Relaxed structures from a DFT study of a Ga dangling bond (backed by two As and one O) near the interface of Al2O3 on cation-terminated In0.5Ga0.5As(001)

They can include metastable forms and reference structures, such as a clean host or a free molecule. Learned potentials proposed many of the starting structures, and made any amorphous part.

A reaction's end (Al58As48Ga28H2In28O98), relaxed in r2SCAN:
262
Lattice="11.849 0 0 0 11.7451 0 0.4268 0.5867 31.418" pbc="T T T"
Ga 9.066 3.16 0.146
In 6.473 5.594 0.076
O 7.924 10.614 0.149
In 11.39 6.672 0.27
In 0.371 11.728 0.337
In 6.168 0.051 0.526
Ga 2.939 9.118 0.924
Ga 8.961 9.261 0.905
As 1.91 1.748 1.565
As 4.501 4.53 1.578
As 7.712 1.787 1.723
As 10.344 4.687 1.658
As 1.611 7.361 1.837
As 7.576 7.442 1.762
As 4.461 10.59 2.048
As 10.533 10.655 2.048
In 0.227 3.112 3.023
In 6.066 3.282 3.201
Ga 3.268 5.965 3.175
Ga 2.975 0.391 3.308
Ga 9.067 0.365 3.312
Ga 8.963 6.054 3.252
In 6.063 8.932 3.32
In 0.196 9.005 3.387
As 1.763 4.585 4.619
As 4.5 1.755 4.705
As 10.43 1.85 4.706
As 10.357 7.525 4.721
As 4.39 7.556 4.747
As 7.679 10.523 4.672
As 7.66 4.628 4.773
As 1.768 10.537 4.787
In 0.18 6.066 6.121
In 6.06 0.231 6.151
In 0.109 0.279 6.162
Ga 3.105 3.179 6.153
Ga 9.05 3.213 6.222
In 6.043 6.12 6.191
Ga 3.101 9.066 6.233
Ga 9.019 9.054 6.157
As 1.734 1.726 7.639
As 7.661 1.708 7.637
As 4.443 4.644 7.647
As 1.715 7.575 7.642
As 7.646 7.61 7.644
As 10.37 10.53 7.626
As 10.42 4.666 7.668
As 4.477 10.532 7.671
Ga 9.013 0.242 9.103
Ga 3.089 0.259 9.1
In 0.141 3.173 9.134
In 6.06 3.186 9.1
Ga 3.088 6.117 9.094
Ga 9.031 6.144 9.088
In 6.051 9.057 9.139
In 11.954 9.051 9.092
As 4.449 1.732 10.574
As 10.377 1.7 10.59
As 1.711 4.692 10.58
As 7.66 4.685 10.557
As 4.452 7.556 10.583
As 10.378 7.582 10.593
As 1.694 10.538 10.552
As 7.655 10.529 10.59
In 6.081 0.295 12.035
Ga 3.074 3.22 12.002
Ga 9.022 3.22 12.011
Ga 3.035 9.031 11.97
Ga 8.995 9.034 12.038
In 11.967 0.234 12.079
In 6.08 6.128 12.077
In 11.974 6.131 12.093
As 4.421 10.498 13.361
As 1.684 1.813 13.483
As 7.658 1.81 13.498
As 4.445 4.649 13.499
As 10.339 10.479 13.512
As 10.385 4.634 13.554
As 1.694 7.644 13.559
As 7.678 7.581 13.585
Ga 3.096 12.01 14.743
Ga 9.014 0.291 14.892
Ga 3.079 6.12 14.93
In 6.008 9.132 14.898
In 5.996 3.188 15.015
In 11.955 3.205 15.105
Ga 9.04 6.06 15.063
In 11.83 8.987 15.072
As 1.623 10.709 16.209
As 4.509 1.472 16.333
As 7.476 10.769 16.306
As 4.511 7.566 16.386
As 10.383 1.58 16.505
As 7.668 4.541 16.533
As 1.785 4.715 16.481
As 10.39 7.441 16.686
Ga 2.91 9.06 17.407
Ga 8.773 9.123 17.5
Ga 3.077 2.918 17.615
In 6.439 6.451 17.78
In 0.439 0.486 18.025
Ga 8.894 2.825 18.006
O 1.532 8.012 18.151
In 6.093 0.405 18.27
In 0.497 6.197 18.283
O 7.395 8.171 18.393
O 1.625 2.139 18.577
O 7.86 1.506 18.932
O 4.345 3.343 18.935
H 9.661 3.702 19.032
O 2.817 10.036 19.087
O 8.76 10.181 19.129
O 3.371 6.032 19.497
O 4.344 0.715 19.601
Al 1.357 9 19.58
O 5.733 10.259 19.667
O 0.73 4.651 19.76
Al 4.589 4.856 19.768
O 6.079 5.848 19.778
Al 7.231 9.315 19.751
O 11.508 9.361 19.834
O 11.675 11.789 19.968
Al 1.158 2.98 20.054
Al 10.207 10.67 20.125
Al 4.051 10.801 20.135
O 11.806 6.99 20.477
Al 4.382 2.264 20.561
Al 8.029 1.491 20.748
O 11.48 2.53 20.815
O 6.286 2.218 20.901
O 2.275 8.34 20.946
Al 3.105 6.832 20.975
O 9.595 0.515 21.13
O 2.609 2.95 21.071
Al 0.468 5.539 21.244
O 7.218 8.233 21.194
Al 6.219 6.735 21.338
Al 11.026 8.37 21.339
O 4.766 4.046 21.362
O 9.616 9.59 21.433
O 8.579 3.117 21.506
Al 11.438 0.877 21.642
O 3.213 10.638 21.794
Al 10.311 3.313 21.936
Al 6.723 3.711 21.902
O 7.355 11.936 21.917
O 2.14 5.684 21.988
O 4.566 6.946 21.961
O 4.308 1.231 22.174
O 10.979 4.932 22.246
O 6.938 5.463 22.348
O 1.266 0.942 22.393
Al 3.087 4.097 22.41
O 9.913 7.419 22.463
Al 8.514 8.579 22.496
O 0.356 9.076 22.531
Al 2.174 9.272 22.462
Al 5.993 1.109 22.59
Al 8.996 11.49 22.797
Al 2.888 12.118 22.814
O 10.881 11.474 23.072
O 11.027 2.313 23.229
O 6.524 2.716 23.355
Al 10.287 6.066 23.499
O 1.624 3.759 23.589
O 2.922 8.134 23.623
O 4.168 4.764 23.684
O 8.572 9.979 23.681
Al 1.061 2.077 23.79
Al 3.846 6.588 23.757
O 7.637 7.708 23.834
Al 11.823 10.236 23.835
O 8.827 1.162 23.948
Al 7.275 6.018 24.033
O 1.815 10.358 24.069
O 8.953 5.201 24.226
O 6.148 0.482 24.377
O 2.806 1.291 24.365
O 11.766 6.379 24.448
Al 7.327 1.786 24.593
Al 1.192 5.129 24.688
O 5.321 6.837 24.686
Al 10.317 1.652 24.854
Al 8.211 8.942 25.104
Al 2.442 9.006 25.09
Al 5.061 4.639 25.206
O 6.805 4.784 25.215
O 2.636 5.984 25.203
O 12.103 1.521 25.264
O 11.043 9.583 25.27
O 6.37 9.557 25.381
O 9.509 7.567 25.564
O 10.199 3.329 25.698
Al 8.515 4.153 25.684
Al 11.44 7.79 25.746
Al 6.079 11.227 25.844
Al 3.718 1.449 25.867
Al 5.412 8.168 25.869
O 4.633 3.02 25.971
O 7.804 2.525 26.067
O 1.283 8.357 26.207
O 3.755 8.762 26.223
O 9.781 0.522 26.282
O 1.061 4.312 26.278
O 4.574 11.797 26.559
O 8.594 9.718 26.699
Al 10.288 10.518 26.728
O 4.578 5.384 26.835
Al 0.748 1.074 26.856
Al 11.379 3.667 26.946
Al 2.649 5.227 26.911
O 2.413 1.51 27.126
Al 9.45 6.646 27.078
O 11.21 6.654 27.118
O 6.559 7.5 27.082
O 12.113 11.212 27.11
O 8.723 5.051 27.22
O 6.947 12.047 27.205
Al 8.456 1.272 27.351
Al 2.585 8.113 27.605
Al 4.913 3.649 27.7
O 11.64 2.137 27.959
O 1.904 6.46 27.957
Al 7.618 8.843 28.029
Al 5.623 6.332 28.117
O 3.168 3.99 28.191
O 10.797 9.523 28.255
O 6.295 4.591 28.439
O 4.152 7.54 28.418
O 8.854 7.483 28.444
O 6.01 9.746 28.44
Al 5.453 12.022 28.383
O 4.863 2.076 28.498
O 8.812 2.629 28.514
O 11.317 4.51 28.476
Al 12.118 6.112 28.596
Al 3.107 1.744 28.75
Al 8.066 4.215 28.709
O 1.937 9.518 28.722
Al 12.208 10.447 28.673
O 9.243 12 28.806
Al 10.518 1.375 29.244
O 3.694 11.826 29.176
Al 5.19 8.549 29.436
Al 9.971 8.486 29.466
O 8.384 9.487 29.536
Al 12.172 3.473 29.67
O 6.19 7.098 29.744
O 11.365 7.224 29.685
O 1.9 2.525 29.831
Al 2.994 10.407 29.841
Al 8.08 11.15 29.823
O 11.842 11.861 29.769
O 6.531 12.034 29.863
Ga 2.796 4.329 30.033
O 1.11 5.014 30.195
O 8.329 4.724 30.428
O 10.823 2.648 30.542
O 4.179 9.337 30.613
H 4.08 4.645 30.759
O 10.47 8.899 31.17
O 2.122 10.718 31.322

A reaction's end (Al58As48Ga28H2In28O98), relaxed in HSE06:
262
Lattice="11.849 0 0 0 11.7451 0 0.4268 0.5867 31.418" pbc="T T T"
In 0.473 0.14 0.025
Ga 9.064 3.146 0.123
In 6.472 5.628 0.059
O 7.892 10.588 0.121
In 11.448 6.487 0.187
In 6.178 0.046 0.509
Ga 2.91 9.163 0.842
Ga 9.013 9.275 0.829
H 2.683 2.499 1.311
As 4.48 4.51 1.466
As 7.698 1.787 1.707
As 10.264 4.703 1.688
As 7.578 7.474 1.747
As 1.587 7.393 1.767
As 1.643 1.571 1.923
As 10.618 10.768 1.876
As 4.454 10.59 2.02
In 6.042 3.293 3.149
Ga 3.243 5.989 3.072
Ga 9.091 0.342 3.235
In 0.08 3.27 3.177
Ga 8.918 6.09 3.266
In 6.055 8.938 3.299
In 0.15 9.056 3.271
Ga 3.074 0.281 3.467
As 1.782 4.648 4.622
As 7.687 10.528 4.635
As 4.535 1.781 4.733
As 10.382 1.815 4.733
As 4.386 7.535 4.702
As 10.364 7.567 4.681
As 7.62 4.626 4.76
As 1.718 10.481 4.808
In 0.168 6.117 6.111
Ga 9.014 9.064 6.139
In 6.094 0.228 6.151
In 0.102 0.278 6.177
Ga 3.094 3.193 6.16
Ga 9.012 3.212 6.225
In 6.025 6.122 6.18
Ga 3.095 9.025 6.223
As 1.722 1.735 7.635
As 10.413 4.68 7.637
As 7.633 7.615 7.624
As 4.478 10.525 7.638
As 10.36 10.532 7.629
As 7.647 1.713 7.66
As 4.437 4.655 7.652
As 1.704 7.577 7.661
Ga 9.01 0.245 9.116
Ga 3.09 0.254 9.085
In 0.124 3.19 9.119
In 6.042 3.192 9.11
Ga 3.078 6.115 9.11
Ga 9.022 6.149 9.074
In 6.045 9.061 9.126
In 11.944 9.062 9.1
As 1.689 10.546 10.548
As 4.441 1.727 10.571
As 10.38 1.711 10.588
As 1.693 4.689 10.584
As 7.65 4.691 10.552
As 4.453 7.564 10.581
As 10.372 7.583 10.586
As 7.639 10.528 10.589
In 6.071 0.294 12.037
Ga 3.062 3.214 12.006
Ga 9.014 3.224 12.012
Ga 3.031 9.035 11.973
Ga 8.987 9.034 12.038
In 11.966 0.245 12.078
In 6.076 6.133 12.076
In 11.964 6.138 12.093
As 4.417 10.504 13.368
As 1.675 1.812 13.495
As 7.646 1.81 13.496
As 4.442 4.65 13.492
As 10.339 10.485 13.504
As 10.38 4.64 13.551
As 1.684 7.647 13.557
As 7.668 7.583 13.585
Ga 3.09 12.01 14.764
Ga 9.007 0.289 14.894
Ga 3.074 6.119 14.932
In 6.003 9.135 14.9
In 5.99 3.193 15.011
In 11.947 3.215 15.102
Ga 9.035 6.064 15.068
In 11.828 8.999 15.068
As 1.611 10.71 16.228
As 4.516 1.48 16.342
As 7.47 10.764 16.311
As 4.51 7.567 16.384
As 10.376 1.595 16.497
As 7.652 4.549 16.531
As 1.778 4.71 16.485
As 10.399 7.442 16.678
Ga 2.905 9.055 17.42
Ga 8.769 9.109 17.501
Ga 3.078 2.916 17.636
In 6.422 6.447 17.797
In 0.419 0.506 18.022
Ga 8.871 2.823 18.009
O 1.533 8.004 18.163
In 6.091 0.397 18.278
In 0.502 6.194 18.289
O 7.386 8.163 18.388
O 1.624 2.136 18.588
O 7.841 1.503 18.934
O 4.339 3.341 18.956
H 9.639 3.709 19.031
O 2.831 10.02 19.097
O 8.763 10.161 19.123
O 3.381 6.03 19.523
O 4.355 0.709 19.608
Al 1.365 8.988 19.595
Al 7.232 9.303 19.748
O 5.743 10.263 19.666
O 0.736 4.643 19.759
Al 4.586 4.846 19.797
O 6.073 5.842 19.788
O 11.522 9.356 19.847
O 11.654 11.784 19.945
Al 1.169 2.976 20.069
Al 10.204 10.652 20.13
Al 4.057 10.798 20.146
O 11.81 6.979 20.472
Al 4.391 2.256 20.581
Al 8.022 1.487 20.754
O 11.485 2.517 20.811
O 6.287 2.22 20.908
Al 3.115 6.825 21.001
O 2.287 8.332 20.954
O 9.584 0.502 21.117
O 2.616 2.948 21.09
Al 0.477 5.531 21.243
O 7.212 8.219 21.186
Al 11.027 8.355 21.337
O 4.769 4.037 21.385
Al 6.217 6.723 21.354
O 9.611 9.553 21.414
O 8.583 3.108 21.498
Al 11.437 0.862 21.629
O 3.214 10.635 21.801
Al 10.313 3.296 21.927
Al 6.727 3.696 21.914
O 7.357 11.944 21.928
O 2.14 5.677 21.996
O 4.572 6.943 21.988
O 4.322 1.213 22.182
O 10.978 4.918 22.225
O 6.95 5.447 22.35
O 1.267 0.934 22.386
Al 3.092 4.097 22.433
O 9.907 7.401 22.46
Al 8.508 8.562 22.487
O 0.359 9.061 22.523
Al 2.175 9.267 22.464
Al 6.001 1.103 22.619
Al 8.995 11.498 22.797
Al 2.89 12.12 22.823
O 10.88 11.452 23.024
O 11.026 2.318 23.228
O 6.545 2.704 23.363
Al 10.298 6.042 23.478
O 1.623 3.759 23.597
O 2.897 8.115 23.628
O 4.168 4.775 23.702
O 8.555 9.97 23.655
Al 1.054 2.075 23.777
Al 3.824 6.581 23.788
O 7.596 7.701 23.82
Al 11.824 10.235 23.806
O 8.852 1.165 23.947
Al 7.313 5.994 24.028
O 1.808 10.347 24.057
O 8.969 5.19 24.23
O 6.179 0.476 24.398
O 2.81 1.301 24.366
O 11.772 6.373 24.421
Al 7.353 1.779 24.601
Al 1.201 5.122 24.706
O 5.263 6.819 24.766
Al 10.323 1.68 24.88
Al 2.41 8.995 25.085
Al 8.168 8.955 25.085
O 12.102 1.485 25.227
O 6.809 4.81 25.236
O 11.038 9.567 25.226
Al 5.045 4.725 25.257
O 2.64 5.957 25.251
O 6.345 9.571 25.404
O 9.475 7.582 25.529
O 10.232 3.36 25.736
Al 8.538 4.155 25.704
Al 11.412 7.786 25.686
Al 3.693 1.512 25.891
Al 5.391 8.181 25.913
Al 6.075 11.252 25.89
O 4.603 3.088 26.003
O 7.837 2.533 26.061
O 1.258 8.323 26.202
O 3.726 8.799 26.211
O 9.761 0.513 26.273
O 1.052 4.316 26.287
O 4.582 11.878 26.575
O 8.594 9.723 26.67
Al 10.291 10.518 26.683
Al 0.746 1.066 26.829
O 4.53 5.398 26.933
Al 11.413 3.659 27.023
Al 2.618 5.147 26.985
O 11.151 6.599 27.023
Al 9.389 6.673 27.036
O 12.125 11.188 27.031
O 2.388 1.557 27.133
O 6.568 7.494 27.088
O 8.736 5.061 27.238
O 6.941 12.096 27.236
Al 8.47 1.294 27.365
Al 2.594 8.133 27.588
Al 4.86 3.715 27.757
O 11.56 2.085 27.851
O 1.913 6.468 27.997
Al 7.638 8.858 28.02
Al 5.614 6.363 28.155
O 10.813 9.507 28.201
O 3.091 3.898 28.27
Al 12.078 6.194 28.444
O 8.866 7.496 28.434
O 4.166 7.611 28.39
O 6.071 9.735 28.43
Al 5.408 12.182 28.389
O 8.832 2.686 28.517
O 6.293 4.638 28.465
O 4.877 2.168 28.552
O 11.626 4.496 28.582
Al 12.212 10.452 28.6
Al 8.045 4.244 28.721
O 1.958 9.56 28.679
Al 3.046 1.994 28.774
O 9.225 12.077 28.828
Al 10.535 1.458 29.203
O 3.679 11.957 29.15
Al 9.993 8.5 29.445
Al 5.206 8.597 29.42
O 8.437 9.524 29.5
O 11.395 7.226 29.619
O 11.782 11.836 29.678
O 6.186 7.145 29.76
Al 3.023 10.504 29.755
Al 8.059 11.174 29.783
O 6.505 12.057 29.866
O 1.736 2.288 29.977
Al 0.534 3.611 29.959
O 8.327 4.75 30.441
Ga 3.033 5.43 30.366
O 10.869 2.709 30.556
O 4.184 9.419 30.56
O 1.178 5.066 30.709
O 10.472 8.805 31.162
O 2.15 10.809 31.245
